Relaxed structures from a DFT study of an O vacancy near the interface of amorphous HfO2 on amorphous Al2O3

They can include metastable forms and reference structures, such as a clean host or a free molecule. Learned potentials proposed many of the starting structures, and made any amorphous part.

A periodic cell (Al104Hf80O315, charge +1, net moment 1 μB), relaxed in HSE06:
499
Lattice="11 11 0 -11 11 0 0 0 23.3476" pbc="T T T"
Al 3.305 18.253 0.024
O 0.735 4.607 0.103
Hf -0.058 6.64 0.186
O 0.788 15.547 0.151
Hf 0.04 17.594 0.229
O 2.449 11.458 0.443
Hf -6.298 13.32 0.414
Hf 1.171 20.567 0.364
O -1.3 3.09 0.504
O 3.679 5.539 0.527
O -8.604 11.23 0.533
Hf 4.786 13.297 0.466
O -1.29 14.03 0.503
O -3.977 7.258 0.648
O 7.12 7.272 0.587
Hf 1.371 9.77 0.567
O 3.777 16.573 0.553
Hf -2.813 12.842 0.846
Hf 8.209 12.844 0.786
Hf 4.603 10.017 0.95
Hf -6.526 10.055 0.996
O 1.655 7.758 1.118
O -1.082 8.212 1.115
Hf 8.076 8.947 1.097
Hf -3.038 8.985 1.081
O 1.717 18.665 1.161
O -0.953 19.252 1.15
O 4.415 7.84 1.333
O -6.609 7.92 1.352
O -2.472 10.995 1.437
O 8.581 10.981 1.461
O -3.538 5.002 1.597
O -3.537 15.996 1.574
O 1.006 2.015 1.676
O 1.102 13.103 1.726
Hf 5.336 5.859 1.841
Hf -5.639 5.882 1.864
O 6.325 9.797 1.869
O -4.739 9.879 1.856
O -5.946 14.789 1.919
O -0.817 5.692 1.962
O 4.468 12.096 2.02
O -6.601 12.186 1.987
O 5.078 14.775 1.955
O -0.834 16.685 1.995
Hf 0.082 3.847 2.131
Hf 0.073 14.868 2.19
O 3.144 9.938 2.324
O 0.819 20.935 2.343
O 0.649 10.085 2.409
O -3.92 12.81 2.598
O 7.084 12.786 2.583
O -7.633 9.993 2.655
Hf -8.655 11.796 2.767
Hf 2.401 11.868 2.79
Hf 2.889 7.989 3.029
O 1.629 4.477 3.066
Hf -0.394 8.437 3.114
O 1.61 15.503 3.115
Hf 2.889 19.035 3.078
O -2.592 9.079 3.161
O 8.464 9.063 3.177
Hf -0.349 19.392 3.154
Hf -2.565 5.301 3.32
O 3.893 6.282 3.318
Hf -2.596 16.296 3.323
O 3.899 17.318 3.321
Hf -3.631 10.936 3.41
Hf 7.422 10.933 3.391
O -1.428 3.541 3.519
O -4.395 6.493 3.509
O -1.456 14.533 3.54
O -4.404 17.498 3.469
Hf -5.692 13.672 3.649
O 1.155 7.31 3.674
Hf 5.372 13.697 3.685
O 1.168 18.259 3.713
O -7.495 12.864 4.138
O 3.549 12.894 4.141
O -1.586 7 4.159
O -1.582 17.981 4.178
O -3.878 3.984 4.332
O -3.914 14.984 4.328
O -2.006 11.6 4.457
O 9.015 11.608 4.466
O -9.713 11.888 4.467
O 1.329 11.925 4.477
Hf 2.63 5.145 4.634
O -6.469 15.249 4.618
O 4.556 15.282 4.621
Hf -3.53 7.956 4.746
Hf 7.478 7.953 4.738
Hf 2.646 16.194 4.65
O 3.321 8.745 4.775
O -4.615 9.776 4.774
O 6.415 9.789 4.763
O -7.75 8.561 4.946
O -0.262 9.185 4.979
Hf -2.594 13.535 5.049
O -0.237 20.184 4.991
O -4.521 12.553 5.096
O 6.519 12.573 5.129
Hf 8.447 13.548 5.057
Hf -0.198 11.135 5.468
Hf 10.794 11.124 5.5
O 1.922 3.518 5.585
O 1.949 14.543 5.601
Hf -5.266 5.588 5.681
Hf -5.279 16.577 5.657
O -3.253 17.055 5.741
O -3.239 6.064 5.76
O 5.768 7.608 5.848
O -5.218 7.612 5.891
O 1.327 6.068 6.028
Hf -6.35 9.296 6.047
Hf 4.678 9.318 6.022
O -0.939 5.088 6.117
Hf -0.473 7.199 6.065
O -6.801 11.281 6.084
O 4.219 11.302 6.084
Hf -8.351 12.637 6.115
Hf 2.664 12.659 6.13
O -0.933 16.108 6.142
O 1.335 17.073 6.058
Hf -0.47 18.198 6.09
O -0.693 2.103 6.194
O -2.409 8.6 6.24
O 8.589 8.605 6.237
O -0.706 13.101 6.173
O 3.806 5.939 6.426
O 3.822 16.914 6.469
O -9.573 11.027 6.84
O 1.43 11.034 6.823
O -2.884 3.18 6.915
O -2.892 14.19 6.903
Hf 0.636 4.13 7.014
O -6.626 13.828 7.011
O 4.385 13.832 7.012
Hf 0.646 15.142 7.022
Hf -5.337 12.246 7.199
Hf 5.686 12.256 7.199
O 0.924 8.223 7.294
O 0.915 19.22 7.323
O -1.087 10.646 7.386
O 9.913 10.635 7.412
O -4.707 5.019 7.543
Hf -2.556 5.12 7.489
O -3.259 11.835 7.482
O 7.75 11.824 7.519
O -4.725 16.026 7.526
Hf -2.565 16.124 7.488
Hf -3.065 9.848 7.575
Hf 7.941 9.837 7.595
Hf 2.536 6.968 7.667
O -5.107 10.132 7.699
O 5.899 10.129 7.691
Hf 2.545 17.973 7.676
O 1.611 2.432 7.836
O -7.298 8.708 7.847
O 3.7 8.708 7.803
O 1.613 13.432 7.839
O -1.379 6.919 7.853
O -1.407 17.933 7.865
Hf -1.56 1.804 8.096
Hf -1.562 12.808 8.077
O -0.922 3.814 8.423
O 1.523 5.323 8.39
Hf 0.649 9.953 8.355
O -0.925 14.812 8.42
O 1.513 16.335 8.406
Hf 0.651 20.948 8.379
O -7.125 11.793 8.666
O 3.881 11.791 8.672
Hf -6.09 15.026 8.656
Hf 4.909 15.032 8.656
O -4.982 13.344 8.946
O 6.02 13.346 8.946
O 4.141 5.891 9.315
O 4.135 16.891 9.319
O 0.001 0.815 9.377
O -2.604 9.243 9.362
O 8.393 9.235 9.384
Hf -6.716 9.934 9.432
Hf 4.287 9.92 9.413
O 0.001 11.813 9.365
O -2.607 5.487 9.535
O -2.616 16.478 9.538
Hf -8.78 12.662 9.619
Hf 2.223 12.654 9.623
O 3.201 3.512 9.681
O 2.132 10.339 9.735
O 3.197 14.507 9.683
O -8.871 10.345 9.752
Hf -1.562 7.333 9.858
O 2.232 7.302 9.901
O 0.003 8.686 9.903
Hf -1.569 18.327 9.876
O 2.239 18.306 9.919
O -0.001 19.678 9.922
O -2.11 2.182 10.002
O 5.795 8.447 10.012
O -5.214 8.46 10.018
O -2.116 13.177 9.988
Hf 2.205 5.231 10.284
Hf 2.205 16.224 10.292
O -5.149 10.94 10.437
O 5.845 10.926 10.439
Hf -1.405 4.061 10.525
Hf -1.415 15.053 10.53
O 0.803 3.795 10.56
O 0.794 14.797 10.571
O -5.375 14.974 10.802
O 5.616 14.969 10.793
Hf -6.464 7.142 10.875
Hf 4.554 7.13 10.878
Hf -5.4 12.882 10.893
Hf 5.59 12.874 10.888
O -0.475 6.048 11.009
O -0.49 17.041 11.025
Hf -3.748 9.598 11.063
Hf 7.247 9.59 11.081
O 3.635 8.941 11.219
O -7.37 8.955 11.235
O -7.287 12.498 11.249
Hf -0.805 0.854 11.309
Hf 1.522 8.886 11.342
Hf -0.806 11.846 11.294
O 3.706 12.49 11.257
Hf 1.519 19.88 11.356
O -2.622 7.865 11.485
O -2.627 18.855 11.505
O 1.287 1.45 11.586
O 1.281 12.445 11.587
O -2.752 11.27 11.764
O 8.247 11.263 11.763
O -2.761 4.419 12.035
Al -4.487 4.745 12.046
O 3.215 5.95 12.004
O -4.856 6.485 12.008
O 6.144 6.476 12.04
O 3.203 16.954 12.005
O -0.823 2.714 12.117
O -0.014 10.111 12.094
O -0.834 13.698 12.113
O -2.758 15.418 12.057
Al -4.486 15.732 12.076
O -0.006 21.115 12.104
Al 0.881 3.178 12.227
Al 0.869 14.172 12.234
Al -8.26 12.203 12.731
Al 2.732 12.197 12.739
O 6.457 13.046 12.704
O -4.528 13.066 12.71
Al -0.253 6.266 12.766
O 1.116 7.443 12.816
Al -0.262 17.255 12.782
O 1.104 18.436 12.83
Al -3.515 7.312 12.959
O -4.167 9.077 12.985
O 6.838 9.066 13.011
Al -3.511 18.305 12.988
O 0.657 4.777 13.096
O 0.635 15.762 13.118
O 2.123 10.44 13.214
O -8.874 10.465 13.238
Al -2.879 12.308 13.331
Al 8.105 12.303 13.328
O 2.233 2.893 13.373
O 2.23 13.894 13.37
O -1.936 6.314 13.548
Al 2.732 6.596 13.621
O -6.742 11.634 13.634
O -1.94 17.307 13.579
Al 2.725 17.598 13.628
O 4.236 11.622 13.656
O -1.175 11.718 13.675
O 9.826 11.728 13.659
O -4.432 4.579 13.834
Al -2.643 4.518 13.948
Al 0.335 10.652 13.865
O -4.429 15.555 13.869
Al 0.334 21.659 13.875
O -7.479 8.193 13.992
O 3.542 8.171 14.001
Al -2.637 15.514 13.982
Al -5.367 12.525 14.2
Al 5.618 12.513 14.202
O -2.388 2.785 14.282
Al -7.418 10.018 14.266
Al 3.567 9.998 14.268
O -2.371 13.782 14.299
O 4.368 5.832 14.509
O -3.982 11.442 14.525
O 7.016 11.439 14.526
O 4.359 16.856 14.455
Al 1.506 4.082 14.673
O -4.265 7.294 14.715
Al -4.18 9.674 14.654
Al 6.822 9.675 14.679
Al 1.513 15.069 14.686
O 6.746 7.275 14.754
O 0.846 1.181 14.907
Al -0.797 2.098 14.9
O 0.861 12.175 14.892
Al -0.781 13.09 14.914
Al -6.127 7.517 15.001
Al 4.887 7.5 15.032
O 1.939 5.832 15.062
Al 5.364 15.594 15.098
O 1.942 16.819 15.076
O -0.196 9.61 15.193
Al -5.615 15.575 15.153
O -0.202 20.611 15.198
O -0.19 3.793 15.314
O -5.834 9.483 15.292
O 5.165 9.478 15.301
O -5.763 13.749 15.436
O 5.207 13.792 15.364
O -0.174 14.78 15.352
O -2.786 9.148 15.604
O 8.209 9.139 15.64
O -2.601 5.181 15.772
O -7.895 10.849 15.779
O 3.051 10.781 15.784
O -2.584 16.158 15.82
Al -2.816 7.274 15.864
Al -2.804 18.257 15.903
O 2.387 3.197 15.986
Al 2.187 12.323 16.045
Al -8.819 12.355 16.034
O 2.395 14.175 15.993
O -1.041 7.055 16.178
O -1.034 18.043 16.213
Al -1.691 10.389 16.326
Al 9.311 10.388 16.343
O -1.361 12.184 16.321
O 9.614 12.184 16.3
Al -0.787 5.161 16.401
Al -0.765 16.14 16.446
Al 0.035 8.428 16.481
Al 0.032 19.427 16.489
O -6.739 7.307 16.656
O 4.324 7.332 16.701
Al 2.247 6.232 16.798
Al 2.269 17.243 16.809
O -5.141 15.846 16.9
O 5.822 15.852 16.852
Al -6.683 10.313 17.026
Al 4.351 10.292 16.991
O 1.607 7.9 17.142
Al 5.485 13.399 17.136
O 1.6 18.905 17.143
Al -5.483 13.365 17.211
Al -3.393 4.62 17.29
O 0.703 5.465 17.308
O 5.28 11.729 17.277
O 7.231 13.821 17.337
O -3.703 7.148 17.436
O -3.742 13.809 17.428
Al -3.358 15.621 17.367
O 0.71 16.483 17.361
O -5.654 11.68 17.474
Al 8.493 12.629 17.55
O -3.637 18.105 17.512
O -0.65 9.694 17.608
O -2.992 10.942 17.595
O 8.017 10.946 17.618
Al -2.473 12.61 17.583
O -0.65 20.684 17.619
O -8.505 12.553 17.741
Al 2.534 3.385 17.776
Al -5.437 7.597 17.782
Al 5.628 7.612 17.827
O 2.469 12.54 17.756
Al 2.526 14.378 17.784
O -1.431 4.328 17.897
O 3.178 5.168 17.89
O -1.416 15.304 17.95
O 3.179 16.157 17.895
O -5.538 9.302 18.019
O 5.544 9.334 18.031
O -8.088 10.083 18.192
O 2.968 10.074 18.207
Al 4.888 4.973 18.446
O -6.605 14.163 18.419
O 4.401 14.153 18.413
Al 4.893 15.958 18.436
Al -4.211 10.282 18.641
Al 2.118 8.662 18.659
Al 6.902 10.213 18.719
Al 2.078 19.665 18.667
O 1.15 3.524 18.929
Al 0.121 5 18.965
O -3.421 5.096 19.018
O 1.171 14.536 18.966
Al 0.149 16.037 19.041
O -1.879 2.042 19.116
O -3.364 16.049 19.123
O -5.713 6.567 19.153
O 5.321 6.566 19.185
Al -3.056 6.953 19.194
Al -0.298 10.393 19.197
Al -8.329 11.527 19.246
O -1.824 12.927 19.17
Al -0.318 21.379 19.219
O -1.319 6.799 19.265
Al 2.698 11.518 19.256
Al -2.995 17.905 19.296
O -3.405 8.86 19.445
O 7.663 8.814 19.522
O -1.27 17.803 19.507
Al -2.205 3.831 19.55
O 0.651 8.963 19.628
O -10.156 11.638 19.553
O 0.861 11.63 19.576
Al -2.155 14.738 19.603
O 0.644 19.977 19.665
O 1.101 6.229 19.883
O 3.042 7.952 19.946
O 3.032 18.95 19.928
O 1.113 17.249 19.97
O -4.256 11.386 20.133
O 6.715 11.425 20.078
Al 0.981 2.311 20.196
Al -0.084 7.473 20.224
Al 1.005 13.307 20.223
O -8.269 13.021 20.29
O 2.757 13.004 20.306
O -5.649 15.425 20.272
O 5.352 15.438 20.263
O 9.436 10.775 20.373
Al -7.048 14.241 20.412
Al 3.972 14.233 20.408
Al -0.014 18.541 20.443
O -0.76 4.241 20.518
O -1.505 10.629 20.475
O -7.235 10.684 20.514
O 3.811 10.671 20.528
Al 8.266 12.283 20.515
Al -2.645 12.123 20.587
O -0.713 15.158 20.558
Al 2.647 6.361 20.762
O 7.83 14.043 20.838
Al 2.69 17.351 20.766
O -3.76 6.984 20.942
O -3.088 13.911 20.928
Al -5.307 6.102 20.966
Al 5.697 6.078 20.998
O -3.744 17.95 21.026
O 2.966 4.6 21.132
Al -3.846 8.726 21.137
Al -7.068 8.931 21.124
Al 3.99 8.923 21.136
O 2.999 15.587 21.125
Al 7.251 8.692 21.228
Al -5.724 11.313 21.249
Al 5.313 11.325 21.244
O -5.939 13.255 21.412
O 5.073 13.262 21.441
O -5.397 9.395 21.508
O 5.679 9.382 21.527
Al -4.578 14.451 21.614
Al 6.39 14.514 21.624
O -6.689 7.014 21.699
O 4.307 6.998 21.715
O 0.482 2.456 21.909
O -0.436 8.002 21.872
Al -1.13 9.684 21.938
O 0.551 13.427 21.962
Al 9.53 10.624 22.116
O 0.005 19.078 22.145
Al -0.641 3.906 22.335
O 8.486 12.024 22.29
O -4.631 5.119 22.395
O 1.859 6.519 22.378
O -2.787 9.331 22.419
O 8.373 9.319 22.444
Al -0.61 14.877 22.371
O -4.612 16.055 22.406
O 1.949 17.42 22.425
O -1.618 5.53 22.719
O -1.556 16.52 22.723
O -7.907 9.03 22.772
O 3.197 9.07 22.801
O 0.007 10.568 22.843
Al 2.48 4.634 22.894
O -10.947 10.969 22.869
Al 2.561 15.708 22.903
O -5.855 11.413 23.022
O 5.276 11.407 23.029
O 2.834 2.873 23.221
Al 1.364 1.635 23.288
Al -3.271 5.747 23.34
Al 3.272 7.247 23.342
Al 1.557 12.921 23.341
O -4.341 13.657 23.266
O 6.67 13.765 23.291
O 2.981 14.004 23.264
Al -3.231 16.733 23.312

A periodic cell (Al104Hf80O315), relaxed in HSE06:
499
Lattice="11 11 0 -11 11 0 0 0 23.3476" pbc="T T T"
Al 3.307 7.176 0.023
Al 3.323 18.18 0.009
O 0.759 15.538 0.15
O 0.763 4.517 0.167
Hf 0.049 17.567 0.237
Hf 0.055 6.552 0.283
Hf 1.183 9.534 0.287
Hf 1.21 20.516 0.332
Hf -6.295 13.289 0.408
Hf 4.693 13.289 0.426
O -1.323 3.066 0.516
O 3.762 5.466 0.534
O -8.574 11.184 0.532
O 2.434 11.185 0.519
O -1.328 14.07 0.461
O 3.766 16.473 0.521
O -3.872 7.278 0.597
O 7.122 7.27 0.604
Hf -2.815 12.84 0.704
Hf 8.166 12.841 0.795
Hf -6.457 10.011 0.982
Hf 4.504 10.006 0.975
O -2.193 10.957 0.983
Hf -2.93 8.963 1.051
Hf 8.063 8.95 1.079
O 1.743 7.641 1.164
O -0.996 8.176 1.186
O 1.756 18.624 1.154
O -0.947 19.234 1.151
O 4.42 7.833 1.334
O -6.561 7.85 1.329
O 8.588 10.984 1.472
O -3.544 4.994 1.581
O -3.533 15.993 1.564
O 1.01 1.944 1.686
O 0.998 12.957 1.663
Hf 5.356 5.826 1.841
O 6.312 9.83 1.8
O -4.623 9.926 1.802
Hf -5.651 5.812 1.851
O -5.92 14.747 1.928
O -0.836 5.595 2.019
O -6.584 12.148 1.989
O 4.401 12.136 1.996
O 5.054 14.75 1.951
O -0.826 16.638 1.997
Hf 0.09 14.783 2.134
Hf 0.073 3.763 2.165
O 0.824 9.925 2.293
O 0.893 20.864 2.344
O -3.896 12.678 2.506
O -7.552 9.94 2.647
O 3.393 9.928 2.638
O 7.057 12.758 2.61
Hf 2.345 11.735 2.735
Hf -8.633 11.727 2.752
O 1.622 4.431 3.079
Hf 2.88 7.988 3.063
Hf -0.365 8.451 3.147
O 1.629 15.42 3.067
Hf 2.889 19.002 3.055
Hf -0.345 19.36 3.146
O 8.44 9.03 3.16
O -2.561 9.162 3.166
Hf -2.564 5.27 3.313
O 3.887 6.265 3.311
Hf -2.562 16.262 3.297
O 3.887 17.279 3.306
Hf 7.389 10.891 3.366
O -1.466 3.478 3.537
O -4.405 6.472 3.483
Hf -3.698 10.91 3.502
O -1.433 14.501 3.529
O -4.402 17.449 3.49
Hf -5.682 13.629 3.619
O 1.123 7.276 3.692
Hf 5.295 13.633 3.659
O 1.166 18.207 3.691
O -1.609 7.009 4.144
O -7.489 12.823 4.129
O 3.488 12.827 4.13
O -1.581 17.959 4.174
O -3.916 3.966 4.332
O -3.9 14.925 4.291
O -2.008 11.582 4.448
O -9.717 11.852 4.448
O 1.272 11.854 4.441
O 8.971 11.562 4.479
Hf 2.641 5.123 4.62
O -6.459 15.212 4.597
O 4.514 15.235 4.604
Hf 2.614 16.157 4.615
Hf -3.538 7.925 4.724
Hf 7.468 7.919 4.73
O 6.368 9.738 4.723
O -4.69 9.725 4.763
O -7.78 8.517 4.944
O 3.24 8.512 4.944
O -0.252 9.185 5.011
O -4.497 12.472 5.036
Hf -2.572 13.518 5.029
Hf 8.385 13.507 5.046
O -0.241 20.163 4.979
O 6.456 12.555 5.147
Hf -0.223 11.129 5.494
Hf 10.775 11.111 5.484
O 1.92 3.496 5.58
Hf -5.275 5.542 5.643
O 1.912 14.512 5.577
Hf -5.273 16.544 5.641
O -3.243 6.042 5.732
O -3.248 17.018 5.736
O -5.231 7.568 5.869
O 5.772 7.571 5.865
O 1.348 6.053 6.026
Hf 4.653 9.273 6.014
O 1.328 17.049 6.049
O -0.922 5.101 6.122
Hf -0.45 7.187 6.059
Hf -6.383 9.244 6.051
O -6.813 11.24 6.085
O 4.181 11.254 6.087
Hf -8.36 12.611 6.088
Hf 2.639 12.625 6.089
O -0.936 16.082 6.138
Hf -0.475 18.176 6.083
O -0.708 2.076 6.178
O -2.449 8.617 6.217
O 8.574 8.591 6.225
O -0.708 13.087 6.187
O 3.826 5.848 6.462
O 3.815 16.863 6.467
O -9.583 11.011 6.826
O 1.412 11.023 6.831
O -2.876 3.179 6.903
O -2.899 14.161 6.888
Hf 0.649 4.123 7.015
O -6.627 13.792 6.99
O 4.351 13.806 6.996
Hf 0.641 15.114 7.019
Hf -5.365 12.206 7.219
Hf 5.653 12.23 7.193
O 0.924 8.203 7.309
O 0.909 19.2 7.318
O -1.106 10.631 7.417
O 9.905 10.623 7.405
O -4.711 5 7.516
Hf -2.556 5.118 7.472
O -3.287 11.808 7.489
O 7.733 11.821 7.507
O -4.714 15.995 7.519
Hf -2.567 16.099 7.482
Hf 2.559 6.954 7.644
Hf -3.077 9.823 7.596
Hf 7.931 9.831 7.579
O -5.121 10.089 7.703
O 5.891 10.109 7.677
Hf 2.537 17.938 7.663
O 1.616 2.414 7.829
O -1.401 6.941 7.839
O 3.713 8.686 7.831
O 1.61 13.417 7.834
O -7.308 8.673 7.857
O -1.414 17.917 7.855
Hf -1.569 1.8 8.078
Hf -1.59 12.792 8.085
O -0.917 3.808 8.412
O 1.522 5.327 8.388
Hf 0.643 9.936 8.363
O -0.938 14.793 8.417
O 1.512 16.31 8.404
Hf 0.646 20.935 8.365
Hf -6.104 15.02 8.628
Hf 4.885 15.028 8.618
O -7.111 11.769 8.665
O 3.881 11.781 8.676
O -4.998 13.336 8.937
O 6 13.355 8.927
O 4.141 5.881 9.313
O 4.127 16.887 9.314
O 0.003 0.807 9.368
O -2.606 9.232 9.385
O 8.383 9.229 9.368
Hf -6.711 9.907 9.436
Hf 4.285 9.917 9.419
O -0.009 11.806 9.373
O -2.606 5.483 9.521
O -2.62 16.471 9.532
Hf -8.778 12.644 9.611
Hf 2.218 12.647 9.615
O 3.194 3.499 9.671
O -8.87 10.332 9.742
O 2.124 10.335 9.737
O 3.195 14.5 9.684
Hf -1.571 7.327 9.861
O 2.244 7.299 9.91
O -0.001 8.678 9.918
Hf -1.579 18.322 9.865
O 2.212 18.286 9.922
O -0.013 19.679 9.916
O -2.112 2.181 9.989
O -5.208 8.447 10.031
O 5.787 8.455 10.02
O -2.136 13.171 9.99
Hf 2.211 5.229 10.279
Hf 2.199 16.221 10.296
O -5.148 10.93 10.44
O 5.851 10.94 10.427
Hf -1.407 4.057 10.52
Hf -1.419 15.048 10.524
O 0.795 3.809 10.565
O 0.785 14.797 10.569
O -5.377 14.971 10.787
O 5.62 14.982 10.789
Hf -6.453 7.118 10.88
Hf 4.539 7.134 10.872
Hf -5.401 12.881 10.889
Hf 5.581 12.89 10.874
O -0.486 6.049 11.014
O -0.494 17.043 11.016
Hf -3.747 9.594 11.084
Hf 7.248 9.601 11.07
O -7.373 8.929 11.229
O 3.628 8.949 11.228
O -7.287 12.489 11.246
Hf -0.802 0.85 11.298
Hf -0.805 11.836 11.302
O 3.703 12.488 11.255
Hf 1.513 19.871 11.347
Hf 1.518 8.883 11.353
O -2.625 7.855 11.496
O -2.633 18.861 11.492
O 1.288 1.456 11.578
O 1.278 12.446 11.585
O -2.753 11.268 11.771
O 8.251 11.271 11.76
O -2.751 4.428 12.04
O 3.207 5.951 12.007
O -4.852 6.483 12.029
O 6.14 6.484 12.02
O -2.757 15.424 12.045
O 3.21 16.947 12.015
O -0.827 2.708 12.107
Al -4.479 4.738 12.056
O -0.017 10.108 12.119
O -0.841 13.694 12.106
Al -4.485 15.741 12.055
O -0.008 21.116 12.103
Al 0.875 3.182 12.228
Al 0.861 14.171 12.232
Al -8.262 12.211 12.733
Al 2.729 12.206 12.738
O -4.533 13.073 12.704
O 6.46 13.069 12.692
Al -0.255 6.264 12.77
O 1.112 7.441 12.821
Al -0.261 17.26 12.772
O 1.109 18.436 12.825
Al -3.508 7.312 12.983
O -4.149 9.079 13.012
O 6.836 9.082 12.997
Al -3.519 18.316 12.975
O 0.64 4.771 13.113
O 0.628 15.764 13.111
O -8.873 10.468 13.225
O 2.119 10.46 13.231
Al -2.881 12.323 13.332
Al 8.115 12.322 13.321
O 2.233 2.904 13.367
O 2.225 13.901 13.366
O -1.929 6.32 13.564
Al 2.736 6.604 13.632
O -1.939 17.322 13.561
Al 2.743 17.606 13.636
O -6.753 11.648 13.65
O 4.238 11.646 13.657
O -1.179 11.729 13.686
O 9.827 11.735 13.666
O -4.419 4.589 13.848
O -4.426 15.59 13.847
Al -10.664 10.668 13.874
Al 0.327 10.662 13.896
Al -2.631 4.536 13.971
O -7.468 8.199 14.005
O 3.528 8.195 13.998
Al -2.638 15.535 13.97
Al -5.374 12.543 14.204
Al 5.622 12.542 14.194
O -2.374 2.8 14.282
Al -7.426 10.025 14.27
Al 3.569 10.019 14.271
O -2.373 13.802 14.292
O 4.365 5.868 14.481
O -3.983 11.466 14.525
O 7.015 11.463 14.515
O 4.372 16.874 14.487
Al 1.507 4.086 14.684
O -4.246 7.301 14.747
O 6.745 7.298 14.738
Al -4.166 9.702 14.677
Al 6.823 9.697 14.663
Al 1.506 15.078 14.682
O 0.853 1.196 14.896
Al -0.788 2.109 14.909
O 0.852 12.195 14.899
Al -0.792 13.107 14.926
Al -6.11 7.539 15.027
Al 4.883 7.534 15.02
O 1.939 5.838 15.078
Al -5.617 15.616 15.126
Al 5.388 15.616 15.125
O 1.943 16.828 15.071
O -0.191 20.63 15.207
O -0.181 3.804 15.349
O -5.827 9.502 15.292
O 5.167 9.497 15.287
O -0.191 9.645 15.256
O -5.776 13.809 15.387
O 5.225 13.807 15.381
O -0.18 14.802 15.35
O -2.781 9.177 15.643
O 8.213 9.168 15.619
O -2.584 5.192 15.798
O -7.932 10.818 15.782
O 3.059 10.806 15.786
O -2.591 16.195 15.796
Al -2.802 7.303 15.901
Al -2.804 18.289 15.886
O 2.391 3.198 15.99
Al -8.817 12.348 16.041
Al 2.179 12.339 16.045
O 2.392 14.188 15.989
O -1.037 7.079 16.227
O -1.033 18.071 16.202
Al 9.311 10.406 16.347
O -1.367 12.216 16.34
O 9.624 12.202 16.311
Al -0.771 5.176 16.441
Al -1.684 10.418 16.39
Al -0.774 16.173 16.434
Al 0.041 19.448 16.5
Al 0.026 8.461 16.552
O 4.311 7.348 16.683
O -6.681 7.359 16.689
Al 2.245 6.26 16.817
Al 2.247 17.248 16.809
O -5.158 15.884 16.878
O 5.844 15.883 16.875
Al -6.658 10.318 17.006
Al 4.332 10.313 17.009
O 1.613 18.919 17.146
O 1.601 7.922 17.177
Al -5.498 13.416 17.159
Al 5.501 13.409 17.153
Al -3.373 4.661 17.335
O -5.715 11.746 17.322
O 5.291 11.737 17.318
Al -3.371 15.661 17.339
O 0.704 5.504 17.361
O 7.242 13.849 17.363
O -3.758 13.855 17.376
O 0.703 16.503 17.352
O -3.646 7.16 17.492
O -3.646 18.159 17.485
O -2.998 10.989 17.612
O 8.008 10.971 17.606
Al 8.502 12.649 17.56
Al -2.492 12.661 17.592
O -0.656 20.698 17.627
O -0.671 9.707 17.692
O 2.474 12.548 17.75
O -8.537 12.558 17.749
Al 2.519 3.396 17.782
Al -5.382 7.639 17.821
Al 5.614 7.63 17.811
Al 2.533 14.384 17.779
O -1.425 4.375 17.94
O 3.176 5.183 17.891
O -1.429 15.371 17.932
O 3.18 16.176 17.882
O 5.522 9.348 18.022
O -5.47 9.358 18.034
O -8.047 10.079 18.199
O 2.95 10.069 18.21
Al 4.885 4.994 18.439
O -6.609 14.179 18.408
O 4.4 14.176 18.404
Al 4.889 15.991 18.439
Al 2.09 8.67 18.708
Al -4.121 10.269 18.711
Al 6.868 10.254 18.696
Al 2.113 19.663 18.677
O 1.165 14.547 18.945
O 1.157 3.559 18.956
Al 0.139 5.065 19.045
Al 0.155 16.051 19.032
O -1.872 2.046 19.128
O -3.385 5.127 19.073
O -3.382 16.127 19.079
O -5.696 6.586 19.168
O 5.313 6.589 19.17
Al -8.323 11.519 19.248
O -1.879 13.053 19.163
Al -0.309 21.384 19.228
Al -2.979 6.973 19.267
Al -0.349 10.384 19.336
Al 2.674 11.51 19.251
Al -2.99 17.972 19.27
O -1.259 6.857 19.523
O -3.316 8.877 19.481
O 7.646 8.862 19.498
O -1.271 17.89 19.506
Al -2.186 3.834 19.584
O -10.151 11.643 19.559
O 0.851 11.633 19.567
Al -2.178 14.837 19.589
O 0.663 8.99 19.716
O 0.677 19.995 19.665
O 3.056 18.937 19.944
O 1.115 6.259 19.984
O 3.05 7.93 19.953
O 1.125 17.267 19.953
O 6.703 11.431 20.088
O -4.282 11.456 20.097
Al 0.994 2.319 20.202
Al 1.005 13.308 20.191
O -8.256 13.008 20.279
O 2.758 13.002 20.273
O -5.643 15.445 20.255
O 5.352 15.446 20.262
O 9.449 10.78 20.388
Al -7.03 14.226 20.377
Al 3.976 14.226 20.385
Al 0.01 18.564 20.45
Al -0.001 7.555 20.495
O -7.223 10.666 20.53
O 3.78 10.654 20.538
O -1.55 10.823 20.537
Al 8.264 12.279 20.526
O -0.732 15.258 20.531
O -0.742 4.217 20.554
Al -2.699 12.286 20.619
Al 2.69 6.324 20.792
O 7.828 14.035 20.85
Al 2.697 17.328 20.777
O -3.123 14.062 20.913
Al -5.271 6.106 20.967
Al 5.72 6.104 20.973
O -3.739 7.007 20.974
O -3.736 17.992 20.998
O 2.995 4.549 21.126
Al -7.016 8.911 21.13
Al 3.983 8.901 21.138
O 2.989 15.552 21.117
Al -3.734 8.749 21.184
Al 7.25 8.73 21.206
Al -5.707 11.317 21.234
Al 5.283 11.316 21.249
O -5.939 13.261 21.406
O 5.067 13.257 21.42
O -5.332 9.392 21.491
O 5.666 9.386 21.526
Al -4.619 14.509 21.613
Al 6.385 14.504 21.634
O -6.671 6.984 21.708
O 4.325 6.981 21.715
O 0.494 2.429 21.92
O 0.515 13.47 21.896
Al 9.549 10.635 22.132
O 0.087 8.071 22.208
O 0.073 19.098 22.161
O 8.483 12.018 22.303
Al -0.616 14.891 22.327
Al -0.618 3.881 22.365
O -4.587 5.116 22.389
O 1.948 6.351 22.442
O -2.641 9.334 22.414
O 8.388 9.321 22.432
Al -1.619 10.852 22.386
O -4.612 16.111 22.397
O 1.948 17.367 22.423
O -1.548 5.542 22.735
O -1.553 16.558 22.714
O -7.862 8.99 22.778
O 3.127 8.983 22.776
O 0.116 11.02 22.848
Al 2.514 4.582 22.902
O -10.919 10.959 22.889
Al 2.514 15.584 22.891
O -5.833 11.398 23.013
O 5.178 11.399 23.027
O -4.374 13.721 23.248
O -8.162 13.82 23.233
O 2.837 13.826 23.231
Al 1.362 1.579 23.291
Al -3.219 5.748 23.326
Al 1.333 12.555 23.263
O 6.621 13.74 23.294
Al -3.226 16.746 23.306
